Relaxed crystal structures

HoTe3 (Cmcm), relaxed in r2SCAN+rVV10:
{"group": "Cmcm", "cell": {"a": 4.255, "b": 25.567, "c": 4.351}, "sites": [["Ho", "4c", 0, 0.1703, 0.25], ["Te", "4c", 0, 0.2941, 0.25], ["Te", "4c", 0, 0.5731, 0.25], ["Te", "4c", 0, 0.9267, 0.25]]}
